Relaxed surfaces of PbHf3Si4O16 (P-4m2)

Miller indices refer to the conventional cell with roughly a = 6.6 Å, c = 6.0 Å. A slab's termination, or an adsorbate's site, needn't be the most stable one. Unless it was free, the lattice is the bulk crystal's, which may come from another functional.

A (100) slab (6 Hf, 32 O, 2 Pb and 8 Si atoms), relaxed in r2SCAN+rVV10 with the first 20 atoms held:
48
Lattice="6.008 0 0 0 6.5951 0 0 0 27.3524" pbc="T T F"
Pb 0 0 12.01
Si 3.004 0 12.01
O 4.042 1.247 12.01
O 0.39 2.122 12.01
Si 1.517 3.298 12.01
Hf 4.495 3.298 12.01
O 0.39 4.473 12.01
O 4.042 5.348 12.01
O 2.583 3.298 13.23
O 1.966 0 13.257
O 5.618 0 14.132
O 4.918 3.298 14.095
Hf 1.513 0 15.308
Si 4.491 0 15.308
O 3.425 1.22 15.308
O 1.09 2.085 15.308
Si 0 3.298 15.308
Hf 3.004 3.298 15.308
O 1.09 4.51 15.308
O 3.425 5.375 15.308
O 5.766 0 7.528
O 4.772 3.298 7.558
Si 4.539 0 8.567
O 3.395 1.188 8.569
O 1.128 2.111 8.607
Si 5.984 3.298 8.616
O 1.128 4.484 8.607
O 3.395 5.407 8.569
Hf 1.449 0 8.752
Hf 3.087 3.298 8.77
O 5.573 0 9.888
O 4.972 3.298 9.948
O 1.953 0 10.759
O 2.602 3.298 10.794
O 5.617 0 16.493
O 4.906 3.298 16.519
O 2.045 0 17.334
O 2.528 3.298 17.37
Hf 4.442 3.298 18.541
Pb 0.065 0 18.612
Si 2.98 0 18.683
O 4.093 1.215 18.716
O 0.36 2.157 18.748
Si 1.562 3.298 18.72
O 0.36 4.438 18.748
O 4.093 5.38 18.716
O 1.834 0 19.834
O 2.763 3.298 19.777

A (332) slab (24 Hf, 128 O, 8 Pb and 32 Si atoms), relaxed in r2SCAN+rVV10:
192
Lattice="9.3269 0 0 0 20.2943 0 0 0 25.2766" pbc="T T F"
O 3.856 1.796 7.35
O 3.058 7.024 7.45
O 3.178 17.127 7.441
O 5.995 3.976 7.458
O 0.937 8.769 7.505
O 3.806 12.065 7.514
O 0.998 19.116 7.549
O 5.952 14.014 7.567
O 6.444 7.518 7.744
O 0.604 12.63 7.68
O 0.616 2.416 7.79
O 6.351 17.638 7.784
Pb 0.176 10.602 7.895
Si 4.481 0.543 8.032
O 3.004 4.254 8.028
Hf 0.127 0.455 8.129
Hf 6.911 5.574 8.133
Si 2.514 5.716 8.082
O 3.865 9.329 8.141
Si 4.406 10.768 8.118
Hf 6.837 15.657 8.101
Si 2.584 15.849 8.08
O 3.877 19.43 8.119
O 3.101 14.411 8.202
O 8.483 14.644 8.7
O 8.505 4.528 8.833
O 7.849 19.72 8.836
O 5.718 0.981 8.912
Pb 4.668 3.225 8.891
O 7.81 9.654 8.858
O 1.325 16.414 8.883
O 1.321 6.186 9.017
O 5.627 11.275 9
Hf 4.703 13.394 9.02
Hf 2.286 18.48 8.966
Si 9.325 3.132 9.113
Si 7.039 8.23 9.077
Hf 2.313 8.318 9.068
Si 9.292 13.279 9.07
Si 6.997 18.344 9.097
O 1.557 10.345 9.447
O 1.505 0.265 9.488
O 5.588 5.415 9.532
O 5.52 15.466 9.523
O 7.867 17.01 9.516
O 8.442 1.826 9.586
O 7.909 6.931 9.584
O 8.429 12.003 9.561
O 3.675 7.128 10.206
O 3.281 2.146 10.267
O 6.13 8.842 10.311
O 3.274 12.24 10.317
O 0.918 13.839 10.295
O 3.703 17.303 10.29
O 0.894 3.728 10.362
O 6.109 18.913 10.356
Hf 6.965 0.744 10.583
O 6.096 2.838 10.616
Hf 0.022 5.85 10.624
Hf 7.004 10.923 10.575
Pb 0.061 15.99 10.59
O 0.931 18.165 10.643
Si 2.482 0.795 10.655
Si 4.558 5.875 10.674
O 0.89 7.952 10.688
Si 2.421 10.926 10.676
O 6.114 13.034 10.652
Si 4.556 16.005 10.709
O 3.228 9.531 10.845
O 3.306 19.733 10.83
O 3.715 4.533 10.878
O 3.752 14.628 10.893
O 7.815 4.802 11.617
O 8.476 20.001 11.592
O 8.476 9.871 11.663
O 7.813 14.974 11.659
O 1.636 1.398 11.888
Hf 2.346 3.465 11.929
Si 6.93 3.458 11.876
O 5.412 6.412 11.945
Si 0.028 8.525 11.937
O 1.53 11.479 11.898
Hf 2.35 13.547 11.931
Si 6.975 13.593 11.901
O 5.434 16.589 11.932
Si 0.05 18.679 11.904
Hf 4.657 18.654 11.931
Pb 4.685 8.518 11.965
O 5.525 0.445 12.067
O 1.43 5.521 12.129
O 5.573 10.633 12.097
O 1.501 15.617 12.11
O 7.734 2.076 12.197
O 7.816 12.242 12.234
O 8.525 7.151 12.258
O 8.504 17.353 12.262
O 3.861 2.427 13.019
O 3.84 12.519 13.015
O 3.153 17.631 13.043
O 6.093 4.057 13.147
O 3.071 7.502 13.079
O 0.861 9.133 13.21
O 6.165 14.255 13.167
O 0.91 19.239 13.179
Pb 0.022 1.06 13.312
Si 4.691 1.053 13.339
O 0.749 3.166 13.332
Hf 7.009 6.113 13.348
Hf 9.32 11.218 13.345
O 0.77 13.284 13.344
Hf 7.014 16.325 13.346
Si 2.266 6.12 13.4
O 6.3 8.18 13.389
Si 4.714 11.193 13.373
Si 2.312 16.28 13.376
O 6.193 18.393 13.379
O 3.15 14.898 13.617
O 3.812 20.001 13.614
O 3.151 4.776 13.66
O 3.813 9.871 13.685
O 7.892 0.047 14.432
O 8.379 5.045 14.399
O 7.969 10.139 14.446
O 8.415 15.245 14.384
O 5.553 1.626 14.588
Si 9.221 3.703 14.602
Si 7.146 8.783 14.622
O 5.594 11.708 14.634
Si 9.219 13.867 14.568
O 1.451 16.838 14.625
Si 7.084 18.947 14.601
Hf 4.686 3.728 14.653
O 1.432 6.74 14.661
Hf 2.301 8.834 14.694
Pb 4.724 13.882 14.687
Hf 2.341 18.949 14.702
O 5.558 5.851 14.915
O 1.445 10.959 14.92
O 1.467 0.736 14.966
O 7.945 7.432 15.01
O 8.366 12.57 14.986
O 5.581 16.033 14.982
O 7.937 17.632 14.959
O 8.338 2.45 15.071
O 3.246 2.647 15.693
O 0.924 4.163 15.745
O 3.779 7.752 15.691
O 3.765 17.869 15.716
O 6.169 9.313 15.788
O 3.204 12.863 15.761
O 0.857 14.406 15.753
O 6.221 19.527 15.83
Si 2.376 1.348 16.2
Hf 6.976 1.26 16.209
Si 4.662 6.446 16.164
Si 2.334 11.528 16.179
Si 4.628 16.593 16.207
O 5.985 3.392 16.26
Hf 6.949 11.393 16.311
Hf 0.039 16.478 16.256
O 0.963 18.598 16.276
O 3.841 5.05 16.444
Pb 0.005 6.353 16.386
O 1.054 8.597 16.365
O 3.186 10.153 16.441
O 5.988 13.458 16.394
O 3.146 20.218 16.419
O 3.82 15.229 16.577
O 8.528 0.249 17.136
Hf 2.247 4.004 17.144
Hf 4.79 9.124 17.148
O 7.764 15.462 17.074
Si 7.178 3.862 17.195
O 7.667 5.324 17.249
Si 9.144 9.035 17.244
O 8.54 10.443 17.158
Si 7.247 14.023 17.197
Hf 2.174 14.215 17.175
Si 9.069 19.104 17.158
Pb 4.84 19.27 17.382
O 1.781 2.06 17.533
O 5.28 7.163 17.487
O 1.688 12.235 17.493
O 5.268 17.242 17.597
O 5.661 10.756 17.727
O 1.289 15.858 17.71
O 5.601 0.81 17.771
O 7.721 2.554 17.827
O 1.332 5.602 17.818
O 7.842 12.746 17.836
O 8.469 17.808 17.762
O 8.52 7.782 17.927

A (110) slab (9 Hf, 48 O, 3 Pb and 12 Si atoms), relaxed in r2SCAN+rVV10 with the first 24 atoms held:
72
Lattice="6.008 0 0 0 9.3269 0 0 0 28.4035" pbc="T T F"
O 5.618 1.501 12.195
O 3.425 3.195 12.163
O 2.583 6.132 12.163
O 0.39 7.826 12.195
Hf 1.513 2.332 13.026
Si 4.491 2.332 13.026
Si 1.517 6.995 13.026
Hf 4.495 6.995 13.026
O 3.425 1.469 13.889
O 5.618 3.163 13.857
O 0.39 6.164 13.857
O 2.583 7.858 13.889
O 1.09 0.857 14.501
O 1.966 3.781 14.476
O 4.042 5.545 14.476
O 4.918 8.47 14.501
Si 0 0 15.358
Hf 3.004 0 15.358
Pb 0 4.663 15.358
Si 3.004 4.663 15.358
O 4.918 0.857 16.215
O 4.042 3.781 16.24
O 1.966 5.545 16.24
O 1.09 8.47 16.215
O 2.82 1.806 7.397
O 0.197 3.03 7.443
O 5.811 6.297 7.443
O 3.188 7.521 7.397
Si 1.512 2.392 8.192
Si 4.496 6.935 8.192
Hf 4.509 2.371 8.457
Hf 1.499 6.956 8.457
O 0.449 1.396 9.067
O 5.559 7.931 9.067
O 2.483 3.314 9.195
O 3.525 6.013 9.195
O 4.03 0.913 9.806
O 1.978 8.413 9.806
O 4.926 3.778 9.882
O 1.082 5.549 9.882
Pb 0 0 10.662
Si 3.004 0 10.682
Si 0 4.663 10.73
Hf 3.004 4.663 10.701
O 1.966 0.879 11.56
O 1.084 3.812 11.576
O 4.924 5.515 11.576
O 4.042 8.448 11.56
O 2.58 1.459 16.822
O 0.393 3.139 16.846
O 5.615 6.188 16.846
O 3.428 7.868 16.822
Si 1.51 2.31 17.681
Hf 4.499 2.317 17.695
Hf 1.509 7.01 17.695
Si 4.498 7.017 17.681
O 0.409 1.449 18.521
O 2.583 3.217 18.506
O 3.425 6.11 18.506
O 5.599 7.877 18.521
O 3.935 0.995 19.214
O 5.004 3.697 19.19
O 1.004 5.63 19.19
O 2.073 8.332 19.214
Hf 3.004 4.663 19.886
Pb 0 0 20.062
Si 3.004 0 20.13
Si 0 4.663 20.131
O 1.311 4.044 20.912
O 4.697 5.283 20.912
O 1.767 0.636 21.046
O 4.241 8.691 21.046

A (210) slab (12 Hf, 64 O, 4 Pb and 16 Si atoms), relaxed in r2SCAN+rVV10 with the first 56 atoms held:
96
Lattice="6.008 0 0 0 14.7471 0 0 0 30.4725" pbc="T T F"
O 2.583 8.303 11.948
O 4.918 0.933 11.955
O 3.425 3.333 12.111
O 4.042 10.682 12.123
O 1.09 2.559 12.498
O 0.39 9.899 12.514
O 5.618 4.95 12.616
O 1.966 12.356 12.681
Si 0 1.475 13.04
Hf 3.004 1.475 13.04
Si 1.517 8.848 13.04
Hf 4.495 8.848 13.04
O 1.966 5.341 13.399
O 5.618 12.747 13.463
O 1.09 0.39 13.582
O 0.39 7.797 13.565
O 4.042 7.015 13.957
O 3.425 14.364 13.969
O 4.918 2.017 14.124
O 2.583 9.394 14.131
Pb 0 5.899 14.515
Si 3.004 5.899 14.515
Hf 1.513 13.272 14.515
Si 4.491 13.272 14.515
O 2.583 2.404 14.898
O 4.918 9.781 14.905
O 4.042 4.783 15.072
O 3.425 12.181 15.06
O 1.09 11.407 15.447
O 0.39 4.001 15.464
O 1.966 6.457 15.63
O 5.618 13.798 15.566
Si 1.517 2.949 15.989
Hf 4.495 2.949 15.989
Si 0 10.323 15.989
Hf 3.004 10.323 15.989
O 1.966 14.189 16.348
O 5.618 6.848 16.413
O 0.39 1.898 16.515
O 1.09 9.239 16.531
O 4.042 1.116 16.906
O 3.425 8.465 16.918
O 2.583 3.495 17.081
O 4.918 10.865 17.074
Pb 0 0 17.464
Si 3.004 0 17.464
Hf 1.513 7.374 17.464
Si 4.491 7.374 17.464
O 2.583 11.252 17.847
O 4.918 3.882 17.854
O 3.425 6.282 18.01
O 4.042 13.631 18.022
O 1.09 5.509 18.396
O 0.39 12.849 18.413
O 5.618 7.899 18.515
O 1.966 0.558 18.58
O 1.781 2.691 7.428
O 4.252 3.882 7.833
Si 3.007 3.005 8.5
Pb 0.015 2.986 8.605
O 2.714 14.207 9.045
O 3.951 1.814 9.142
O 0.345 1.011 9.418
O 2.03 3.616 9.69
Si 1.519 14.719 9.978
Hf 4.382 0.046 10.139
O 0.304 13.698 10.437
O 5.653 4.059 10.467
O 1.796 11.253 10.459
O 4.061 12.812 10.927
O 3.298 5.498 11.069
O 2.492 0.537 11.205
Si 4.456 4.506 11.535
Si 2.938 11.743 11.51
Hf 1.601 4.374 11.59
Pb 0.032 11.83 11.558
Hf 3.056 4.386 18.885
Hf 4.584 11.835 18.908
Si 5.943 4.497 19.014
Si 1.469 11.699 18.961
O 5.526 1.007 19.33
O 0.293 10.72 19.429
O 1.087 3.452 19.577
O 3.341 2.61 20.016
O 4.736 4.966 19.971
O 2.626 12.192 20.045
Hf 1.379 1.482 20.361
Si 4.5 1.563 20.527
O 4.973 12.645 20.793
O 3.357 0.483 21.063
O 0.993 14.425 21.342
O 5.707 2.042 21.468
Hf 2.997 13.32 21.75
Si 5.996 13.241 22
O 1.309 12.436 22.562
O 4.68 13.565 22.934

A (100) slab (9 Hf, 48 O, 3 Pb and 12 Si atoms), relaxed in r2SCAN+rVV10 with the first 28 atoms held:
72
Lattice="6.008 0 0 0 6.5951 0 0 0 33.9475" pbc="T T F"
O 2.583 3.298 13.23
O 1.966 0 13.257
O 5.618 0 14.132
O 4.918 3.298 14.095
Hf 1.513 0 15.308
Si 4.491 0 15.308
O 3.425 1.22 15.308
O 1.09 2.085 15.308
Si 0 3.298 15.308
Hf 3.004 3.298 15.308
O 1.09 4.51 15.308
O 3.425 5.375 15.308
O 5.618 0 16.483
O 4.918 3.298 16.52
O 1.966 0 17.358
O 2.583 3.298 17.385
Pb 0 0 18.605
Si 3.004 0 18.605
O 4.042 1.247 18.605
O 0.39 2.122 18.605
Si 1.517 3.298 18.605
Hf 4.495 3.298 18.605
O 0.39 4.473 18.605
O 4.042 5.348 18.605
O 2.583 3.298 19.825
O 1.966 0 19.852
O 5.618 0 20.727
O 4.918 3.298 20.69
O 5.765 0 7.524
O 4.771 3.298 7.563
Si 4.535 0 8.56
O 3.392 1.188 8.565
O 1.128 2.111 8.607
Si 5.985 3.298 8.618
O 1.128 4.484 8.607
O 3.392 5.407 8.565
Hf 1.447 0 8.75
Hf 3.085 3.298 8.775
O 5.566 0 9.881
O 4.978 3.298 9.954
O 1.94 0 10.755
O 2.605 3.298 10.795
Si 2.99 0 12.005
Pb 5.978 0 12.001
O 4.026 1.25 12.003
O 0.404 2.117 12.017
Si 1.522 3.298 12.013
Hf 4.513 3.298 12.016
O 0.404 4.478 12.017
O 4.026 5.345 12.003
Hf 1.53 0 21.912
Si 4.502 0 21.911
O 3.44 1.226 21.894
O 1.078 2.082 21.899
Hf 2.985 3.298 21.897
Si 6.005 3.298 21.896
O 1.078 4.513 21.899
O 3.44 5.369 21.894
O 5.626 0 23.096
O 4.904 3.298 23.112
O 2.059 0 23.93
O 2.525 3.298 23.961
Hf 4.444 3.298 25.13
Pb 0.067 0 25.213
Si 2.986 0 25.284
O 4.097 1.216 25.318
O 0.362 2.157 25.341
Si 1.563 3.298 25.313
O 0.362 4.438 25.341
O 4.097 5.38 25.318
O 1.836 0 26.431
O 2.765 3.298 26.368
